Relaxed crystal structures

Cr5N6 (P63/mcm), relaxed in r2SCAN+U:
{"group": "P6_3/mcm", "cell": {"a": 4.781, "c": 10.013}, "sites": [["Cr", "4d", "1/3", "2/3", 0], ["Cr", "6g", 0.3235, 0, 0.25], ["N", "12k", 0.3489, 0, 0.6311]]}
